Relaxed structures from a DFT study of a vacancy of Si in free-standing monolayer MoSi2N4

They can include metastable forms and reference structures, such as a clean host or a free molecule. Learned potentials proposed many of the starting structures, and made any amorphous part.

A slab (Mo36N144Si71, charge -1, net moment 1 μB), relaxed in HSE06:
251
Lattice="17.2989 0 0 -8.6494 14.9813 0 0 0 23" pbc="T T F"
N 1.445 0.828 7.926
N 4.323 0.83 7.937
N 7.206 0.831 7.926
N 10.093 0.831 7.926
N 12.976 0.83 7.937
N 15.854 0.828 7.926
N 0 3.332 7.929
N 2.878 3.325 7.942
N 5.763 3.328 7.929
N 8.65 3.328 7.921
N 11.537 3.328 7.929
N 14.421 3.325 7.942
N -1.441 5.822 7.942
N 1.441 5.822 7.942
N 4.322 5.823 7.931
N 7.207 5.826 7.919
N 10.092 5.826 7.919
N 12.977 5.823 7.931
N -2.882 8.319 7.931
N 0 8.319 7.933
N 2.883 8.319 7.931
N 5.766 8.323 7.924
N 8.65 8.324 7.921
N 11.533 8.323 7.924
N -4.325 10.819 7.931
N -1.442 10.817 7.929
N 1.442 10.817 7.929
N 4.326 10.819 7.931
N 7.209 10.823 7.933
N 10.09 10.823 7.933
N -5.767 13.317 7.939
N -2.884 13.315 7.931
N 0 13.314 7.928
N 2.884 13.315 7.931
N 5.767 13.317 7.939
N 8.65 13.321 7.943
Si 0 1.661 8.417
Si 2.881 1.66 8.446
Si 5.765 1.663 8.435
Si 8.65 1.663 8.427
Si 11.534 1.663 8.436
Si 14.418 1.66 8.446
Si -1.439 4.158 8.45
Si 1.439 4.158 8.45
Si 4.322 4.159 8.439
Si 7.207 4.161 8.426
Si 10.092 4.161 8.426
Si 12.978 4.159 8.439
Si -2.883 6.656 8.439
Si 0 6.656 8.443
Si 2.883 6.656 8.439
Si 5.766 6.658 8.428
Si 8.65 6.659 8.423
Si 11.533 6.658 8.428
Si -4.325 9.154 8.432
Si -1.441 9.153 8.436
Si 1.442 9.153 8.436
Si 4.325 9.154 8.432
Si 7.209 9.156 8.43
Si 10.091 9.156 8.43
Si -5.766 11.652 8.44
Si -2.883 11.651 8.436
Si 0 11.65 8.434
Si 2.883 11.651 8.436
Si 5.767 11.652 8.44
Si 8.65 11.656 8.444
Si -4.324 14.147 8.443
Si -1.442 14.147 8.434
Si 1.442 14.147 8.434
Si 4.325 14.147 8.443
Si -7.207 14.15 8.449
Si 7.207 14.15 8.449
N 0 1.66 10.138
N 2.884 1.656 10.179
N 5.767 1.66 10.165
N 8.65 1.662 10.156
N 11.532 1.66 10.165
N 14.415 1.656 10.179
N -1.436 4.163 10.185
N 1.436 4.163 10.185
N 4.316 4.158 10.169
N 7.207 4.163 10.155
N 10.093 4.163 10.155
N 12.984 4.158 10.17
N -2.88 6.656 10.171
N 0 6.66 10.174
N 2.88 6.656 10.171
N 5.765 6.658 10.158
N 8.65 6.661 10.153
N 11.534 6.658 10.158
N -4.322 9.154 10.162
N -1.44 9.154 10.166
N 1.44 9.154 10.166
N 4.323 9.154 10.162
N 7.208 9.158 10.159
N 10.091 9.158 10.159
N -2.88 11.65 10.165
N 0 11.649 10.165
N 2.88 11.65 10.166
N -5.762 11.653 10.17
N 5.763 11.653 10.17
N 8.65 11.664 10.174
N -7.2 14.149 10.183
N -4.319 14.145 10.173
N -1.44 14.145 10.163
N 1.44 14.145 10.163
N 4.32 14.145 10.173
N 7.2 14.149 10.183
Mo 0 0.012 11.419
Mo -1.43 2.481 11.415
Mo 1.43 2.481 11.415
Mo 4.326 2.488 11.4
Mo 7.211 2.498 11.385
Mo 10.088 2.498 11.385
Mo 12.973 2.488 11.4
Mo -2.877 4.995 11.406
Mo 0 5.001 11.412
Mo 2.877 4.995 11.405
Mo 5.764 4.992 11.388
Mo 8.65 4.996 11.383
Mo 11.535 4.992 11.389
Mo -4.326 7.491 11.392
Mo -1.442 7.493 11.4
Mo 1.442 7.493 11.4
Mo 4.326 7.491 11.392
Mo 7.208 7.492 11.386
Mo 10.091 7.492 11.386
Mo -5.765 9.985 11.391
Mo -2.881 9.987 11.396
Mo 0 9.987 11.398
Mo 2.882 9.987 11.396
Mo 5.765 9.985 11.391
Mo 8.65 9.994 11.392
Mo -7.198 12.489 11.406
Mo -4.319 12.481 11.4
Mo -1.439 12.482 11.397
Mo 1.44 12.482 11.397
Mo 4.319 12.481 11.4
Mo 7.198 12.489 11.406
Mo -5.756 14.974 11.412
Mo -2.878 14.978 11.398
Mo 0 14.979 11.392
Mo 2.878 14.978 11.398
Mo 5.756 14.974 11.412
N 0 1.652 12.497
N 2.897 1.658 12.63
N 5.78 1.668 12.614
N 8.65 1.669 12.615
N 11.519 1.668 12.615
N 14.403 1.658 12.631
N -1.43 4.163 12.639
N 1.43 4.163 12.639
N 4.328 4.161 12.621
N 7.211 4.164 12.613
N 10.089 4.164 12.614
N 12.971 4.161 12.621
N -2.888 6.664 12.624
N 0 6.665 12.631
N 2.888 6.663 12.624
N 5.769 6.659 12.617
N 8.65 6.659 12.615
N 11.53 6.659 12.617
N -4.326 9.152 12.621
N -1.442 9.156 12.629
N 1.442 9.156 12.629
N 4.326 9.152 12.621
N 7.209 9.154 12.618
N 10.09 9.154 12.618
N -5.76 11.641 12.62
N -2.879 11.648 12.628
N 2.879 11.648 12.628
N 5.761 11.641 12.62
N 0 11.65 12.628
N 8.65 11.655 12.624
N -7.194 14.146 12.635
N -4.314 14.144 12.632
N -1.437 14.147 12.626
N 1.437 14.147 12.626
N 4.314 14.144 12.632
N 7.194 14.146 12.635
Si 7.21 4.164 14.349
Si 10.089 4.164 14.35
Si 8.65 6.663 14.35
Si 2.836 1.624 14.427
Si 14.463 1.624 14.427
Si 5.773 1.664 14.356
Si 8.65 1.665 14.351
Si 11.526 1.664 14.357
Si -1.454 4.142 14.394
Si 1.455 4.142 14.393
Si 4.325 4.152 14.362
Si 12.974 4.152 14.362
Si 0 6.645 14.372
Si -2.891 6.659 14.364
Si 2.891 6.659 14.364
Si 5.77 6.66 14.353
Si 11.53 6.66 14.353
Si -4.327 9.157 14.358
Si -1.442 9.153 14.365
Si 1.442 9.153 14.365
Si 4.327 9.157 14.357
Si 7.211 9.163 14.355
Si 10.088 9.163 14.355
Si -5.769 11.659 14.364
Si -2.887 11.656 14.366
Si 0 11.652 14.365
Si 2.887 11.656 14.366
Si 5.769 11.659 14.364
Si 8.65 11.685 14.369
Si -1.445 14.149 14.364
Si 1.445 14.149 14.364
Si -7.216 14.236 14.438
Si -4.344 14.16 14.384
Si 4.344 14.16 14.384
Si 7.216 14.236 14.438
N 7.22 0.834 14.85
N 5.78 3.334 14.847
N 8.65 3.333 14.846
N 11.52 3.334 14.847
N 7.212 5.829 14.848
N 10.087 5.829 14.848
N 8.65 8.323 14.85
N 7.211 10.818 14.849
N 10.088 10.818 14.849
N 4.371 0.841 14.85
N 10.08 0.834 14.85
N 12.928 0.841 14.851
N 2.906 3.333 14.856
N 14.393 3.333 14.857
N -1.458 5.84 14.856
N 1.459 5.84 14.856
N 4.335 5.828 14.85
N 12.964 5.828 14.851
N -2.888 8.325 14.857
N 0 8.321 14.861
N 2.888 8.325 14.857
N 5.77 8.323 14.85
N 11.529 8.323 14.85
N -4.323 10.813 14.854
N -1.441 10.818 14.861
N 1.442 10.818 14.861
N 4.324 10.813 14.854
N -5.757 13.29 14.853
N -2.881 13.316 14.859
N 0 13.316 14.859
N 2.881 13.316 14.859
N 5.758 13.29 14.853
N 8.65 13.32 14.858
N 1.567 0.784 14.988
N 15.732 0.784 14.989
N 0 3.562 15.081

A slab (Mo36N144Si71, charge -2), relaxed in r2SCAN+rVV10:
251
Lattice="17.3378 0 0 -8.6689 15.015 0 0 0 23" pbc="T T F"
N 7.222 0.834 7.948
N 10.116 0.834 7.948
N 8.669 3.336 7.94
N 4.331 5.836 7.95
N 7.223 5.839 7.936
N 10.115 5.839 7.936
N -2.888 8.34 7.948
N 2.888 8.34 7.948
N 5.778 8.342 7.94
N 8.669 8.343 7.936
N 11.559 8.342 7.94
N -4.336 10.847 7.948
N -1.445 10.844 7.949
N 1.445 10.844 7.949
N 4.335 10.846 7.948
N 7.225 10.849 7.95
N 10.112 10.849 7.95
N 0 13.347 7.949
N 1.447 0.833 7.954
N 4.331 0.835 7.961
N 13.007 0.835 7.961
N 15.89 0.833 7.955
N 0 3.34 7.955
N 2.884 3.334 7.965
N 5.775 3.336 7.95
N 11.563 3.336 7.95
N 14.453 3.334 7.965
N -1.443 5.836 7.961
N 1.443 5.836 7.961
N 13.007 5.836 7.95
N 0 8.339 7.952
N -5.781 13.35 7.961
N -2.892 13.348 7.952
N 2.892 13.348 7.952
N 5.781 13.35 7.961
N 8.669 13.353 7.965
Si 8.669 6.674 8.445
Si 0 1.669 8.458
Si 2.886 1.667 8.481
Si 5.777 1.668 8.464
Si 8.669 1.668 8.454
Si 11.561 1.668 8.465
Si 14.452 1.667 8.481
Si -1.441 4.169 8.481
Si 1.441 4.169 8.481
Si 4.33 4.168 8.468
Si 7.222 4.17 8.451
Si 10.115 4.17 8.451
Si 13.008 4.168 8.468
Si -2.888 6.672 8.464
Si 0 6.672 8.472
Si 2.888 6.672 8.464
Si 5.778 6.672 8.451
Si 11.56 6.672 8.45
Si -4.334 9.176 8.454
Si -1.444 9.175 8.461
Si 1.444 9.175 8.461
Si 4.334 9.176 8.454
Si 7.224 9.178 8.45
Si 10.113 9.178 8.45
Si -5.78 11.681 8.464
Si -2.89 11.679 8.461
Si 0 11.679 8.46
Si 2.89 11.679 8.461
Si 5.78 11.681 8.464
Si 8.669 11.684 8.468
Si -7.224 14.185 8.481
Si -4.336 14.182 8.472
Si -1.446 14.181 8.461
Si 1.446 14.181 8.461
Si 4.336 14.182 8.472
Si 7.224 14.185 8.481
N 0 1.669 10.174
N 2.889 1.663 10.21
N 5.778 1.664 10.191
N 8.669 1.666 10.18
N 11.56 1.664 10.191
N 14.449 1.662 10.21
N -1.44 4.173 10.21
N 1.439 4.173 10.209
N 4.325 4.166 10.195
N 7.222 4.171 10.177
N 10.116 4.171 10.177
N 13.013 4.166 10.195
N -2.886 6.675 10.191
N 0 6.676 10.199
N 2.885 6.674 10.191
N 5.778 6.672 10.177
N 8.669 6.674 10.172
N 11.56 6.672 10.177
N -4.332 9.178 10.18
N -1.443 9.178 10.188
N 1.443 9.178 10.188
N 4.332 9.177 10.18
N 7.225 9.178 10.177
N 10.113 9.178 10.177
N -5.777 11.682 10.191
N -2.887 11.679 10.188
N 0 11.679 10.188
N 2.887 11.679 10.188
N 5.776 11.682 10.191
N 8.669 11.689 10.195
N -7.219 14.185 10.21
N -4.332 14.18 10.199
N -1.444 14.179 10.188
N 1.444 14.178 10.188
N 4.332 14.179 10.199
N 7.219 14.184 10.21
Mo 8.669 -0.001 11.431
Mo 4.333 2.494 11.443
Mo 7.226 2.503 11.423
Mo 10.111 2.503 11.423
Mo 13.004 2.494 11.443
Mo -2.882 5.009 11.443
Mo 2.881 5.009 11.443
Mo 5.775 5.003 11.424
Mo 8.669 5.006 11.418
Mo 11.562 5.003 11.424
Mo -4.336 7.509 11.423
Mo -1.444 7.512 11.437
Mo 1.444 7.511 11.437
Mo 4.336 7.509 11.423
Mo 7.224 7.508 11.418
Mo 10.113 7.508 11.418
Mo -5.779 10.008 11.423
Mo -2.888 10.011 11.431
Mo 0 10.012 11.434
Mo 2.888 10.011 11.431
Mo 5.779 10.008 11.423
Mo 8.669 10.015 11.424
Mo -7.217 12.518 11.443
Mo -4.331 12.511 11.438
Mo -1.444 12.512 11.434
Mo 1.443 12.512 11.434
Mo 4.331 12.511 11.438
Mo 7.217 12.518 11.443
Mo -2.887 15.013 11.438
Mo 2.886 15.013 11.438
Mo 0 0.015 11.464
Mo -1.432 2.495 11.463
Mo 1.432 2.496 11.463
Mo 0 5.012 11.455
Mo -5.774 15.012 11.455
Mo 5.773 15.012 11.455
N -0.001 1.669 12.566
N 2.898 1.662 12.691
N 5.794 1.672 12.668
N 8.669 1.673 12.666
N 11.544 1.672 12.668
N 14.439 1.662 12.691
N -1.444 4.182 12.691
N 1.443 4.182 12.691
N 4.337 4.172 12.672
N 7.227 4.174 12.663
N 10.111 4.174 12.663
N 13.001 4.172 12.672
N -2.9 6.684 12.668
N 0 6.683 12.685
N 2.899 6.684 12.668
N 5.783 6.674 12.663
N 8.669 6.674 12.661
N 11.555 6.674 12.663
N -4.338 9.174 12.666
N -1.446 9.18 12.678
N 1.446 9.18 12.678
N 4.338 9.174 12.666
N 7.225 9.172 12.663
N 10.112 9.172 12.663
N -5.775 11.664 12.668
N -2.887 11.676 12.678
N 0 11.678 12.679
N 2.886 11.676 12.678
N 5.775 11.665 12.668
N 8.669 11.676 12.673
N -7.214 14.176 12.691
N -4.326 14.176 12.686
N -1.441 14.18 12.678
N 1.441 14.18 12.678
N 4.326 14.176 12.686
N 7.214 14.177 12.691
Si 5.78 1.67 14.411
Si 8.669 1.67 14.402
Si 11.558 1.67 14.411
Si 4.313 4.159 14.416
Si 7.221 4.172 14.398
Si 10.117 4.172 14.398
Si 13.024 4.159 14.416
Si 0 6.645 14.438
Si -2.891 6.674 14.41
Si 2.891 6.673 14.41
Si 5.778 6.67 14.398
Si 8.669 6.673 14.395
Si 11.559 6.67 14.398
Si -4.336 9.176 14.402
Si -1.444 9.171 14.415
Si 1.443 9.171 14.415
Si 4.335 9.175 14.402
Si 7.226 9.178 14.398
Si 10.111 9.178 14.398
Si -5.78 11.677 14.41
Si -2.894 11.682 14.416
Si 0 11.679 14.415
Si 2.893 11.682 14.416
Si 5.78 11.677 14.41
Si 8.669 11.702 14.416
Si -4.359 14.195 14.438
Si -1.45 14.183 14.416
Si 1.45 14.183 14.416
Si 4.359 14.195 14.439
Si 2.822 1.636 14.493
Si 14.515 1.636 14.493
Si -1.383 4.128 14.493
Si 1.383 4.129 14.493
Si -7.23 14.255 14.493
Si 7.23 14.255 14.493
N 4.379 0.844 14.907
N 7.235 0.838 14.904
N 10.102 0.838 14.904
N 12.958 0.843 14.907
N 2.901 3.343 14.913
N 5.787 3.344 14.898
N 8.669 3.342 14.897
N 11.55 3.344 14.898
N 14.436 3.343 14.913
N 4.345 5.843 14.898
N 7.228 5.841 14.897
N 10.11 5.841 14.897
N 12.993 5.843 14.898
N -1.475 5.873 14.906
N 1.475 5.873 14.907
N 0 8.344 14.912
N 2.898 8.35 14.903
N 5.783 8.34 14.897
N 8.669 8.337 14.896
N 11.554 8.34 14.897
N -2.898 8.35 14.903
N -4.332 10.833 14.903
N -1.445 10.844 14.912
N 1.445 10.844 14.912
N 4.332 10.833 14.904
N 7.226 10.833 14.897
N 10.111 10.833 14.897
N -5.765 13.303 14.906
N -2.888 13.346 14.912
N 0 13.347 14.913
N 2.887 13.346 14.912
N 5.765 13.303 14.906
N 8.669 13.334 14.913
N 1.589 0.751 15.064
N 15.75 0.752 15.064
N 0 3.502 15.063

A slab (Mo36N144Si71, charge -2, net moment 2 μB), relaxed in r2SCAN+rVV10:
251
Lattice="17.3378 0 0 -8.6689 15.015 0 0 0 23" pbc="T T F"
N 1.448 0.832 7.924
N 4.333 0.833 7.931
N 7.223 0.833 7.923
N 10.115 0.833 7.923
N 13.005 0.833 7.931
N 15.89 0.832 7.924
N 0 3.339 7.924
N 2.886 3.334 7.934
N 5.777 3.336 7.924
N 8.669 3.336 7.917
N 11.561 3.336 7.924
N 14.451 3.334 7.934
N -1.444 5.837 7.933
N 1.444 5.837 7.933
N 4.332 5.838 7.925
N 7.223 5.84 7.916
N 10.114 5.84 7.916
N 13.005 5.838 7.925
N -2.889 8.34 7.927
N 0 8.339 7.929
N 2.889 8.34 7.927
N 5.779 8.343 7.92
N 8.669 8.344 7.918
N 11.559 8.343 7.921
N -4.335 10.845 7.927
N -1.445 10.843 7.927
N 1.445 10.843 7.927
N 4.335 10.845 7.927
N 7.225 10.848 7.928
N 10.113 10.848 7.928
N -5.78 13.348 7.934
N -2.891 13.346 7.929
N 0 13.346 7.926
N 2.891 13.346 7.929
N 5.78 13.348 7.934
N 8.669 13.351 7.937
Si 0 1.667 8.428
Si 2.887 1.665 8.449
Si 5.777 1.667 8.437
Si 8.669 1.667 8.43
Si 11.561 1.667 8.437
Si 14.451 1.665 8.449
Si -1.442 4.168 8.45
Si 1.442 4.168 8.45
Si 4.331 4.168 8.439
Si 7.223 4.17 8.427
Si 10.115 4.17 8.427
Si 13.007 4.168 8.439
Si -2.888 6.671 8.439
Si 0 6.671 8.444
Si 2.888 6.671 8.439
Si 5.778 6.673 8.429
Si 8.669 6.675 8.425
Si 11.56 6.673 8.429
Si -4.334 9.176 8.434
Si -1.445 9.174 8.438
Si 1.444 9.174 8.438
Si 4.334 9.176 8.434
Si 7.224 9.179 8.431
Si 10.113 9.179 8.431
Si -5.78 11.681 8.442
Si -2.891 11.679 8.439
Si 0 11.678 8.437
Si 2.89 11.679 8.439
Si 5.78 11.681 8.442
Si 8.669 11.684 8.445
Si -4.336 14.181 8.446
Si -1.446 14.18 8.437
Si 1.446 14.18 8.437
Si 4.336 14.181 8.446
Si -7.224 14.184 8.454
Si 7.224 14.184 8.454
N 0 1.665 10.146
N 2.889 1.662 10.175
N 5.778 1.666 10.164
N 8.669 1.666 10.156
N 11.559 1.666 10.164
N 14.448 1.662 10.175
N -1.441 4.17 10.177
N 1.441 4.17 10.177
N 4.329 4.169 10.166
N 7.223 4.172 10.154
N 10.115 4.172 10.154
N 13.009 4.169 10.166
N -2.887 6.671 10.167
N 0 6.673 10.171
N 2.887 6.671 10.167
N 5.778 6.674 10.156
N 8.669 6.676 10.153
N 11.56 6.674 10.156
N -4.333 9.176 10.161
N -1.444 9.175 10.166
N 1.443 9.175 10.166
N 4.332 9.176 10.161
N 7.224 9.179 10.158
N 10.113 9.179 10.158
N -5.778 11.682 10.169
N -2.888 11.678 10.166
N 0 11.677 10.165
N 2.888 11.678 10.166
N 5.778 11.682 10.169
N 8.669 11.688 10.171
N -7.221 14.185 10.18
N -4.333 14.18 10.172
N -1.445 14.178 10.164
N 1.444 14.178 10.164
N 4.333 14.18 10.172
N 7.221 14.185 10.18
Mo 0 0.015 11.433
Mo 2.891 0 11.428
Mo 5.78 -0.001 11.412
Mo 8.669 -0.001 11.407
Mo 11.557 -0.001 11.412
Mo 14.447 0 11.428
Mo -1.434 2.489 11.425
Mo 1.434 2.489 11.424
Mo 4.333 2.498 11.414
Mo 7.225 2.504 11.399
Mo 10.112 2.504 11.399
Mo 13.005 2.498 11.414
Mo -2.886 5.003 11.417
Mo 0 5.003 11.424
Mo 2.886 5.003 11.416
Mo 5.778 5.005 11.401
Mo 8.669 5.007 11.397
Mo 11.56 5.005 11.402
Mo -4.335 7.508 11.405
Mo -1.445 7.506 11.413
Mo 1.444 7.507 11.413
Mo 4.335 7.508 11.404
Mo 7.224 7.509 11.4
Mo 10.113 7.509 11.4
Mo -5.779 10.01 11.405
Mo -2.889 10.009 11.41
Mo 0 10.009 11.412
Mo 2.889 10.009 11.41
Mo 5.779 10.01 11.405
Mo 8.669 10.015 11.406
Mo -7.221 12.52 11.421
Mo -4.333 12.513 11.415
Mo -1.444 12.511 11.411
Mo 1.444 12.511 11.411
Mo 4.333 12.513 11.415
Mo 7.22 12.519 11.421
N 0 1.672 12.562
N 5.791 1.673 12.645
N 8.669 1.673 12.644
N 11.546 1.673 12.645
N 4.34 4.173 12.649
N 7.227 4.174 12.641
N 10.111 4.174 12.641
N 12.998 4.173 12.65
N 5.782 6.674 12.644
N 8.669 6.675 12.642
N 11.556 6.674 12.644
N -4.336 9.173 12.649
N 4.336 9.173 12.649
N 7.225 9.175 12.646
N 10.113 9.175 12.646
N 2.895 1.667 12.667
N 14.442 1.667 12.667
N -1.438 4.167 12.668
N 1.438 4.167 12.668
N -2.895 6.676 12.652
N 0 6.675 12.66
N 2.895 6.676 12.652
N -1.445 9.176 12.656
N 1.445 9.176 12.656
N -5.776 11.669 12.651
N -2.887 11.676 12.656
N 0 11.677 12.656
N 2.887 11.676 12.656
N 5.776 11.669 12.651
N 8.669 11.679 12.654
N -7.218 14.183 12.673
N -4.328 14.179 12.662
N -1.442 14.18 12.654
N 1.442 14.18 12.654
N 4.328 14.179 12.662
N 7.218 14.183 12.672
Si 5.785 1.668 14.383
Si 8.669 1.669 14.378
Si 11.553 1.667 14.383
Si -1.439 4.137 14.421
Si 1.44 4.138 14.421
Si 4.33 4.161 14.388
Si 7.224 4.173 14.375
Si 10.113 4.173 14.375
Si 13.008 4.161 14.388
Si -2.893 6.669 14.389
Si 0 6.653 14.4
Si 2.893 6.67 14.389
Si 5.78 6.674 14.378
Si 8.669 6.677 14.375
Si 11.557 6.674 14.378
Si -4.335 9.176 14.383
Si -1.444 9.171 14.391
Si 1.444 9.171 14.391
Si 4.335 9.176 14.383
Si 7.226 9.184 14.38
Si 10.111 9.184 14.38
Si -5.781 11.685 14.391
Si -2.893 11.681 14.392
Si 0 11.677 14.391
Si 2.893 11.681 14.392
Si 5.781 11.685 14.391
Si 8.669 11.711 14.395
Si -4.354 14.193 14.411
Si -1.449 14.181 14.39
Si 1.448 14.181 14.39
Si 4.353 14.193 14.411
Si 2.842 1.633 14.451
Si 14.496 1.632 14.451
Si -7.232 14.264 14.457
Si 7.231 14.264 14.457
N 4.381 0.842 14.885
N 7.236 0.836 14.882
N 10.101 0.836 14.882
N 12.956 0.842 14.885
N 2.911 3.342 14.889
N 5.792 3.342 14.878
N 8.669 3.341 14.876
N 11.546 3.342 14.878
N 14.427 3.341 14.889
N 4.345 5.841 14.881
N 7.228 5.842 14.878
N 10.11 5.842 14.878
N 12.993 5.841 14.881
N -1.462 5.85 14.887
N 1.462 5.851 14.887
N -2.894 8.343 14.887
N 0 8.337 14.89
N 2.894 8.343 14.887
N 5.783 8.342 14.88
N 8.669 8.341 14.88
N 11.555 8.342 14.88
N -4.332 10.835 14.886
N -1.445 10.841 14.891
N 1.444 10.841 14.891
N 4.332 10.835 14.886
N 7.227 10.841 14.882
N 10.111 10.841 14.882
N -5.768 13.318 14.889
N -2.886 13.345 14.89
N 0 13.345 14.89
N 2.886 13.344 14.89
N 5.767 13.317 14.889
N 8.669 13.348 14.892
N 1.589 0.773 15.044
N 15.749 0.773 15.043
N 0.001 3.537 15.084

A slab (Mo36N144Si71, charge -2), relaxed in HSE06:
251
Lattice="17.2989 0 0 -8.6494 14.9813 0 0 0 23" pbc="T T F"
N 8.649 3.329 7.948
N 7.207 5.825 7.944
N 10.092 5.826 7.944
N 5.766 8.323 7.948
N 8.649 8.324 7.944
N 11.533 8.323 7.948
N 1.445 0.83 7.961
N 4.321 0.832 7.969
N 7.205 0.832 7.956
N 10.093 0.832 7.956
N 12.978 0.833 7.969
N 15.854 0.831 7.961
N 0 3.333 7.961
N 2.877 3.326 7.973
N 5.762 3.328 7.958
N 11.537 3.328 7.958
N 14.421 3.326 7.973
N -1.44 5.823 7.969
N 1.44 5.823 7.969
N 4.321 5.823 7.958
N 12.978 5.823 7.958
N -2.882 8.321 7.956
N 0 8.321 7.96
N 2.882 8.321 7.956
N -4.326 10.822 7.956
N -1.442 10.82 7.957
N 1.442 10.82 7.957
N 4.326 10.822 7.956
N 7.209 10.825 7.958
N 10.09 10.825 7.958
N -5.768 13.32 7.97
N -2.885 13.318 7.96
N 0 13.317 7.957
N 2.885 13.318 7.96
N 5.768 13.32 7.969
N 8.649 13.323 7.974
Si 0 1.665 8.463
Si 2.88 1.662 8.49
Si 5.764 1.664 8.474
Si 8.649 1.664 8.464
Si 11.535 1.664 8.474
Si 14.419 1.662 8.49
Si -1.438 4.16 8.49
Si 1.438 4.16 8.49
Si 4.32 4.159 8.477
Si 7.206 4.161 8.46
Si 10.093 4.161 8.46
Si 12.979 4.159 8.477
Si -2.882 6.657 8.474
Si 0 6.657 8.482
Si 2.881 6.657 8.474
Si 5.765 6.657 8.46
Si 8.649 6.658 8.455
Si 11.534 6.657 8.46
Si -4.324 9.156 8.464
Si -1.441 9.155 8.471
Si 1.441 9.155 8.47
Si 4.324 9.155 8.464
Si 7.208 9.157 8.46
Si 10.091 9.157 8.46
Si -5.767 11.654 8.474
Si -2.884 11.653 8.471
Si 0 11.652 8.47
Si 2.884 11.653 8.47
Si 5.767 11.654 8.474
Si 8.649 11.658 8.478
Si -4.326 14.15 8.482
Si -1.442 14.149 8.47
Si 1.442 14.149 8.47
Si 4.326 14.15 8.482
Si -7.208 14.153 8.49
Si 7.208 14.153 8.49
N 0 1.664 10.18
N 2.883 1.657 10.22
N 5.765 1.661 10.2
N 8.649 1.662 10.189
N 11.534 1.661 10.2
N 14.416 1.657 10.22
N -1.436 4.165 10.22
N 1.435 4.165 10.219
N 4.314 4.155 10.204
N 7.206 4.161 10.186
N 10.093 4.161 10.186
N 12.985 4.155 10.204
N -2.879 6.66 10.201
N 0 6.662 10.208
N 2.879 6.659 10.2
N 5.765 6.657 10.186
N 8.649 6.658 10.181
N 11.534 6.657 10.186
N -4.323 9.157 10.19
N -1.44 9.157 10.197
N 1.44 9.157 10.197
N 4.323 9.157 10.19
N 7.209 9.157 10.186
N 10.09 9.157 10.186
N -5.764 11.655 10.201
N -2.881 11.652 10.197
N 0 11.652 10.197
N 2.881 11.652 10.197
N 5.763 11.655 10.201
N 8.649 11.664 10.204
N -4.321 14.147 10.208
N -1.441 14.147 10.197
N 1.44 14.147 10.197
N 4.321 14.147 10.208
N -7.202 14.153 10.22
N 7.202 14.153 10.22
Mo 8.649 -0.001 11.427
Mo 4.324 2.487 11.439
Mo 7.21 2.498 11.419
Mo 10.089 2.498 11.419
Mo 12.975 2.487 11.439
Mo -2.875 4.998 11.44
Mo 2.874 4.998 11.439
Mo 5.762 4.991 11.42
Mo 8.649 4.994 11.414
Mo 11.537 4.991 11.42
Mo -4.327 7.492 11.419
Mo -1.441 7.495 11.434
Mo 1.441 7.495 11.434
Mo 4.327 7.492 11.419
Mo 7.208 7.49 11.414
Mo 10.09 7.49 11.414
Mo -5.766 9.985 11.42
Mo -2.882 9.988 11.427
Mo 0 9.989 11.43
Mo 2.882 9.988 11.427
Mo 5.766 9.985 11.419
Mo 8.649 9.992 11.421
Mo -7.2 12.49 11.44
Mo -4.321 12.482 11.434
Mo -1.44 12.484 11.43
Mo 1.44 12.484 11.43
Mo 4.321 12.482 11.433
Mo 7.2 12.49 11.44
Mo -2.879 14.979 11.433
Mo 2.879 14.979 11.433
Mo 0 0.013 11.46
Mo -1.429 2.49 11.461
Mo 1.43 2.49 11.46
Mo 0 5.003 11.452
Mo -5.758 14.977 11.452
Mo 5.758 14.976 11.452
N 0 1.665 12.535
N 8.649 1.669 12.649
N 7.21 4.165 12.646
N 10.089 4.165 12.646
N 5.77 6.659 12.646
N 8.649 6.658 12.643
N 11.529 6.659 12.646
N -4.329 9.153 12.65
N 4.328 9.153 12.649
N 7.209 9.152 12.646
N 10.089 9.151 12.646
N 2.895 1.656 12.674
N 5.781 1.668 12.651
N 11.518 1.668 12.651
N 14.404 1.655 12.674
N -1.44 4.177 12.674
N 1.44 4.176 12.674
N 4.326 4.162 12.656
N 12.973 4.162 12.656
N -2.893 6.67 12.651
N 0 6.669 12.669
N 2.893 6.669 12.651
N -1.443 9.16 12.661
N 1.443 9.16 12.661
N -5.762 11.638 12.651
N -2.88 11.649 12.661
N 2.88 11.649 12.661
N 5.762 11.638 12.651
N 0 11.652 12.661
N 8.649 11.65 12.656
N -7.194 14.143 12.674
N -4.315 14.144 12.669
N -1.437 14.148 12.661
N 1.437 14.148 12.661
N 4.315 14.143 12.669
N 7.194 14.143 12.674
Si 5.768 1.666 14.394
Si 8.649 1.666 14.385
Si 11.531 1.666 14.393
Si 4.304 4.149 14.4
Si 12.995 4.149 14.4
Si 7.205 4.162 14.381
Si 10.094 4.162 14.381
Si 0 6.629 14.422
Si -2.885 6.659 14.394
Si 2.885 6.659 14.394
Si 5.765 6.655 14.381
Si 8.649 6.658 14.378
Si 11.533 6.655 14.381
Si 1.44 9.15 14.399
Si -4.326 9.155 14.385
Si -1.44 9.15 14.399
Si 4.326 9.155 14.385
Si 7.21 9.157 14.382
Si 10.089 9.157 14.382
Si -5.767 11.65 14.394
Si -2.887 11.656 14.399
Si 0 11.652 14.398
Si 2.887 11.656 14.399
Si 5.767 11.65 14.394
Si 8.649 11.676 14.4
Si -4.35 14.163 14.423
Si -1.447 14.151 14.399
Si 1.447 14.151 14.399
Si 4.35 14.163 14.423
Si 2.817 1.631 14.482
Si 14.482 1.631 14.482
Si -1.379 4.121 14.482
Si 1.379 4.121 14.481
Si -7.212 14.223 14.482
Si 7.212 14.223 14.482
N 4.37 0.842 14.892
N 7.219 0.836 14.888
N 10.08 0.836 14.888
N 12.928 0.842 14.891
N 2.894 3.336 14.897
N 5.775 3.337 14.882
N 8.649 3.334 14.881
N 11.524 3.337 14.882
N 14.404 3.335 14.897
N 4.335 5.829 14.882
N 7.212 5.828 14.881
N 10.087 5.828 14.881
N 12.963 5.829 14.882
N -1.473 5.861 14.891
N 1.473 5.861 14.892
N -2.892 8.331 14.888
N 0 8.325 14.896
N 2.892 8.331 14.888
N 5.77 8.32 14.881
N 8.649 8.318 14.881
N 11.528 8.32 14.881
N -4.322 10.808 14.888
N -1.442 10.82 14.896
N 1.442 10.82 14.896
N 4.322 10.808 14.888
N 7.21 10.809 14.882
N 10.089 10.809 14.882
N -5.752 13.272 14.892
N -2.882 13.316 14.896
N 0 13.317 14.896
N 2.881 13.316 14.896
N 5.751 13.272 14.892
N 8.649 13.304 14.897
N 1.589 0.747 15.056
N 15.709 0.747 15.056
N 0 3.499 15.055
